Relaxed structures from a DFT study of the aqueous cleavage of the Hf-O bond of Hf(OH)3-OHf(OH)3 (a cluster model of HfO2) by OH⁻; 2 further explicit waters, hydrolysis

They can include metastable forms and fragments. Learned potentials proposed many of the starting structures.

The reactants' complex (11 H, 2 Hf and 10 O atoms, charge -1, singlet), relaxed in B3LYP-D4 in a continuum of water:
23
pbc="F F F"
O -1.599 -1.545 0.191
Hf -1.235 -0.597 -1.61
O 0.552 -0.955 -2.452
O -2.242 -1.967 -2.712
O -0.32 0.925 -0.351
Hf 1.43 0.849 1.002
O 2.331 2.368 -0.006
O 2.129 -0.699 -0.202
O 0.315 1.988 2.312
O 2.944 0.573 2.359
O 0.229 -0.922 1.925
O -2.366 0.964 -2.286
H -1.983 -2.433 0.19
H 1.266 -0.862 -1.772
H -3.183 -2.121 -2.866
H 1.901 2.798 -0.757
H 2.085 -1.616 0.101
H -0.519 1.718 2.717
H 2.929 1.009 3.222
H -0.892 1.681 -0.152
H -0.193 -0.72 2.774
H -3.064 0.79 -2.933
H -0.513 -1.226 1.304

The products' complex (11 H, 2 Hf and 10 O atoms, charge -1, singlet), relaxed in B3LYP-D4 in a continuum of water:
23
pbc="F F F"
O 2.042 -0.615 -0.144
Hf 0.651 -1.916 -1.092
O 2.219 -2.903 -1.969
O -0.634 -3.342 -1.833
O -0.125 -0.403 -2.137
Hf -1.06 1.816 1.043
O 1.163 1.619 0.641
O -0.519 3.462 2.106
O -0.925 0.045 1.925
O -1.14 1.921 -0.999
O -3.039 2.104 1.344
O 0.003 -2.292 0.838
H 2.65 -0.964 0.524
H 3.101 -2.529 -1.836
H -0.639 -4.281 -1.608
H 1.54 0.705 0.314
H 0.411 3.613 2.325
H -0.594 -0.809 1.548
H -1.997 2.109 -1.407
H 1.593 2.31 0.115
H -0.489 0.427 -1.747
H -0.676 -2.976 0.933
H -3.535 2.9 1.113
